Relaxed structures: Pmc21 InGaN2(100) [wurtzite (11-20)] on P63mc ZnO(11-20)

1 cell of InGaN2(100) on 1 of ZnO(11-20), with [001] along [0001]; the film is strained by −4.3% and −4.5% in the plane and +4.1% along its normal. The learned potential PET-MAD placed the film on the substrate, for up to three pairs of terminations. DFT then relaxed up to 6 Å on each side of the interface, with the rest of the substrate held and the rest of the film rigid, and the same atoms of each slab alone.

The interface (14 Ga, 14 In, 28 N, 28 O and 28 Zn atoms), relaxed in r2SCAN+rVV10:
112
Lattice="5.2019 0 0 0 5.5981 0 0 0 60.48" pbc="T T F"
O 3.242 0.98 7.669
O 0.642 4.628 7.672
Zn 5.065 0.711 7.915
Zn 2.465 4.895 7.917
Zn 2.601 1.911 9.24
Zn 0 3.692 9.238
O 0.631 1.843 9.291
O 3.232 3.761 9.29
O 3.218 0.95 10.887
Zn 5.193 0.916 10.921
O 0.618 4.651 10.888
Zn 2.592 4.683 10.922
O 0.627 1.866 12.51
Zn 2.603 1.866 12.51
Zn 0.002 3.732 12.51
O 3.228 3.732 12.51
Zn 0.002 0.933 14.126
O 3.228 0.933 14.126
O 0.627 4.665 14.126
Zn 2.603 4.665 14.126
O 0.627 1.866 15.742
Zn 2.603 1.866 15.742
Zn 0.002 3.732 15.742
O 3.228 3.732 15.742
Zn 0.002 0.933 17.358
O 3.228 0.933 17.358
O 0.627 4.665 17.358
Zn 2.603 4.665 17.358
O 0.627 1.866 18.974
Zn 2.603 1.866 18.974
Zn 0.002 3.732 18.974
O 3.228 3.732 18.974
Zn 0.002 0.933 20.59
O 3.228 0.933 20.59
O 0.627 4.665 20.59
Zn 2.603 4.665 20.59
O 0.627 1.866 22.206
Zn 2.603 1.866 22.206
Zn 0.002 3.732 22.206
O 3.228 3.732 22.206
Zn 0.003 0.931 23.821
O 3.232 0.93 23.808
O 0.631 4.667 23.809
Zn 2.604 4.667 23.821
O 0.626 1.861 25.438
Zn 2.598 1.874 25.411
O 3.227 3.736 25.438
Zn 5.199 3.723 25.411
O 3.236 0.939 27.002
O 0.635 4.657 27.002
Zn 0.007 0.922 27.054
Zn 2.608 4.675 27.054
O 0.636 1.848 28.706
Zn 2.648 1.839 28.655
O 3.237 3.749 28.706
Zn 0.047 3.758 28.655
N 3.365 0.857 30.168
N 0.764 4.74 30.167
Ga 0.053 0.896 30.284
Ga 2.654 4.701 30.284
In 2.696 1.8 31.936
In 0.096 3.798 31.936
N 0.56 1.722 31.978
N 3.161 3.876 31.979
Ga 0.069 0.917 33.703
N 3.368 0.854 33.689
N 0.767 4.745 33.688
Ga 2.67 4.682 33.704
N 0.555 1.722 35.429
In 2.686 1.808 35.431
In 0.086 3.792 35.43
N 3.157 3.877 35.431
N 3.369 0.848 37.17
Ga 0.068 0.923 37.169
Ga 2.67 4.676 37.169
N 0.769 4.751 37.169
N 0.555 1.722 38.908
In 2.686 1.808 38.91
In 0.086 3.792 38.909
N 3.157 3.877 38.91
N 3.369 0.848 40.649
Ga 0.068 0.923 40.648
Ga 2.67 4.676 40.648
N 0.769 4.751 40.648
N 0.555 1.722 42.386
In 2.686 1.808 42.388
In 0.086 3.792 42.387
N 3.157 3.877 42.388
N 3.369 0.848 44.128
Ga 0.068 0.923 44.127
Ga 2.67 4.676 44.127
N 0.769 4.751 44.127
N 0.555 1.722 45.865
In 2.686 1.808 45.867
In 0.086 3.792 45.866
N 3.157 3.877 45.867
N 3.369 0.848 47.606
Ga 0.068 0.923 47.605
Ga 2.67 4.676 47.605
N 0.769 4.751 47.605
N 0.551 1.725 49.331
In 2.686 1.799 49.345
In 0.086 3.799 49.344
N 3.153 3.874 49.331
N 3.379 0.833 51.096
Ga 0.08 0.943 51.085
Ga 2.683 4.655 51.085
N 0.779 4.765 51.094
In 2.6 1.866 52.748
In 5.2 3.731 52.746
N 0.528 1.695 52.819
N 3.127 3.902 52.82

The strained slab of Pmc21 InGaN2(100) [wurtzite (11-20)] alone (14 Ga, 14 In and 28 N atoms), relaxed in r2SCAN+rVV10:
56
Lattice="5.2019 0 0 0 5.5981 0 0 0 35.84" pbc="T T F"
N 3.384 0.918 6.562
N 0.783 4.684 6.561
Ga 5.169 0.707 6.909
Ga 2.568 4.895 6.91
In 2.704 1.843 8.344
In 0.103 3.758 8.344
N 0.575 1.703 8.452
N 3.176 3.899 8.453
N 3.357 0.877 10.129
N 0.756 4.726 10.128
Ga 0.061 0.901 10.175
Ga 2.662 4.701 10.175
N 0.552 1.725 11.884
In 2.683 1.81 11.886
In 0.082 3.794 11.885
N 3.154 3.879 11.886
Ga 0.065 0.926 13.625
N 3.366 0.85 13.626
Ga 2.667 4.678 13.625
N 0.765 4.753 13.625
N 0.552 1.725 15.363
In 2.683 1.81 15.365
In 0.082 3.794 15.364
N 3.154 3.879 15.365
Ga 0.065 0.926 17.103
N 3.366 0.85 17.105
Ga 2.667 4.678 17.103
N 0.765 4.753 17.103
N 0.552 1.725 18.842
In 2.683 1.81 18.844
In 0.082 3.794 18.843
N 3.154 3.879 18.844
Ga 0.065 0.926 20.582
N 3.366 0.85 20.583
Ga 2.667 4.678 20.582
N 0.765 4.753 20.582
N 0.552 1.725 22.32
In 2.683 1.81 22.323
In 0.082 3.794 22.322
N 3.154 3.879 22.322
Ga 0.065 0.926 24.061
N 3.366 0.85 24.062
Ga 2.667 4.678 24.061
N 0.765 4.753 24.061
N 0.547 1.727 25.786
In 2.683 1.801 25.801
In 0.083 3.802 25.799
N 3.149 3.876 25.787
Ga 0.077 0.946 27.54
Ga 2.679 4.658 27.54
N 0.775 4.767 27.55
N 3.376 0.836 27.551
In 2.597 1.868 29.204
In 5.197 3.733 29.201
N 0.525 1.697 29.275
N 3.123 3.905 29.275

The interface (14 Ga, 14 In, 28 N, 28 O and 28 Zn atoms), relaxed in r2SCAN+rVV10:
112
Lattice="5.2019 0 0 0 5.5981 0 0 0 60.48" pbc="T T F"
O 3.242 0.98 7.517
O 0.642 4.628 7.52
Zn 5.065 0.711 7.763
Zn 2.465 4.895 7.765
O 0.631 1.843 9.139
Zn 2.601 1.911 9.088
Zn 0 3.692 9.086
O 3.232 3.761 9.138
O 3.218 0.95 10.735
O 0.618 4.651 10.736
Zn 5.193 0.916 10.769
Zn 2.592 4.683 10.77
O 0.627 1.866 12.358
Zn 2.603 1.866 12.358
Zn 0.002 3.732 12.358
O 3.228 3.732 12.358
Zn 0.002 0.933 13.974
O 3.228 0.933 13.974
O 0.627 4.665 13.974
Zn 2.603 4.665 13.974
O 0.627 1.866 15.59
Zn 2.603 1.866 15.59
Zn 0.002 3.732 15.59
O 3.228 3.732 15.59
Zn 0.002 0.933 17.206
O 3.228 0.933 17.206
O 0.627 4.665 17.206
Zn 2.603 4.665 17.206
O 0.627 1.866 18.822
Zn 2.603 1.866 18.822
Zn 0.002 3.732 18.822
O 3.228 3.732 18.822
Zn 0.002 0.933 20.438
O 3.228 0.933 20.438
O 0.627 4.665 20.438
Zn 2.603 4.665 20.438
O 0.627 1.866 22.054
Zn 2.603 1.866 22.054
Zn 0.002 3.732 22.054
O 3.228 3.732 22.054
O 3.223 0.934 23.668
Zn 5.195 0.928 23.658
O 0.622 4.664 23.668
Zn 2.594 4.67 23.658
O 0.624 1.868 25.259
Zn 2.595 1.87 25.286
O 3.224 3.73 25.259
Zn 5.196 3.727 25.286
O 3.218 0.938 26.9
Zn 5.189 0.923 26.853
O 0.617 4.661 26.899
Zn 2.588 4.675 26.852
O 0.644 1.877 28.43
O 3.246 3.722 28.43
Zn 2.643 1.834 28.565
Zn 0.042 3.765 28.565
In 0.054 1 30.258
N 3.133 1.067 30.314
N 0.532 4.533 30.314
In 2.655 4.6 30.257
Ga 2.648 1.87 32.019
N 0.745 1.96 31.988
N 3.345 3.641 31.989
Ga 0.047 3.731 32.019
In 0.059 1.004 33.734
In 2.66 4.598 33.735
N 3.127 1.075 33.752
N 0.526 4.527 33.751
Ga 2.639 1.878 35.477
N 0.738 1.954 35.477
N 3.339 3.649 35.478
Ga 0.037 3.724 35.477
In 0.055 0.994 37.217
N 3.126 1.08 37.218
N 0.525 4.523 37.216
In 2.655 4.608 37.218
Ga 2.639 1.878 38.956
N 0.738 1.954 38.956
N 3.339 3.649 38.957
Ga 0.037 3.724 38.956
In 0.055 0.994 40.695
N 3.126 1.08 40.696
N 0.525 4.523 40.694
In 2.655 4.608 40.696
Ga 2.639 1.878 42.435
N 0.738 1.954 42.434
N 3.339 3.649 42.436
Ga 0.037 3.724 42.435
In 0.055 0.994 44.174
N 3.126 1.08 44.175
N 0.525 4.523 44.173
In 2.655 4.608 44.175
Ga 2.639 1.878 45.913
N 0.738 1.954 45.913
N 3.339 3.649 45.914
Ga 0.037 3.724 45.913
In 0.055 0.994 47.653
N 3.126 1.08 47.654
N 0.525 4.523 47.652
In 2.655 4.608 47.654
N 0.732 1.93 49.409
Ga 2.637 1.9 49.359
Ga 0.036 3.704 49.359
N 3.333 3.674 49.411
N 3.148 1.1 51.086
N 0.547 4.504 51.087
In 0.077 0.961 51.191
In 2.679 4.643 51.192
Ga 2.55 2.096 52.62
Ga 5.151 3.506 52.622
N 0.765 1.884 52.973
N 3.367 3.717 52.975

The strained slab of Pmc21 InGaN2(100) [wurtzite (11-20)] alone (14 Ga, 14 In and 28 N atoms), relaxed in r2SCAN+rVV10:
56
Lattice="5.2019 0 0 0 5.5981 0 0 0 35.84" pbc="T T F"
In 5.186 0.954 6.609
N 3.102 1.092 6.571
N 0.501 4.512 6.57
In 2.585 4.65 6.609
Ga 2.653 1.858 8.297
N 0.747 1.971 8.281
N 3.348 3.634 8.281
Ga 0.051 3.747 8.297
In 0.057 1.009 10.035
In 2.658 4.597 10.035
N 3.124 1.077 10.056
N 0.522 4.529 10.055
Ga 2.638 1.881 11.778
N 0.737 1.956 11.778
Ga 0.036 3.727 11.778
N 3.338 3.652 11.78
In 0.054 0.997 13.518
N 3.125 1.082 13.519
N 0.524 4.526 13.517
In 2.655 4.611 13.519
Ga 2.638 1.881 15.257
N 0.737 1.956 15.257
Ga 0.036 3.727 15.257
N 3.338 3.652 15.258
In 0.054 0.997 16.997
N 3.125 1.082 16.997
N 0.524 4.526 16.995
In 2.655 4.611 16.998
Ga 2.638 1.881 18.736
N 0.737 1.956 18.736
Ga 0.036 3.727 18.736
N 3.338 3.652 18.737
In 0.054 0.997 20.475
N 3.125 1.082 20.476
N 0.524 4.526 20.474
In 2.655 4.611 20.476
Ga 2.638 1.881 22.214
N 0.737 1.956 22.214
Ga 0.036 3.727 22.214
N 3.338 3.652 22.216
In 0.054 0.997 23.954
N 3.125 1.082 23.955
N 0.524 4.526 23.953
In 2.655 4.611 23.955
N 0.731 1.933 25.71
Ga 2.636 1.903 25.661
Ga 0.035 3.707 25.661
N 3.332 3.676 25.712
N 3.147 1.102 27.387
N 0.546 4.507 27.388
In 0.076 0.963 27.492
In 2.678 4.646 27.494
Ga 2.549 2.099 28.921
Ga 5.15 3.508 28.923
N 0.764 1.887 29.274
N 3.366 3.72 29.276
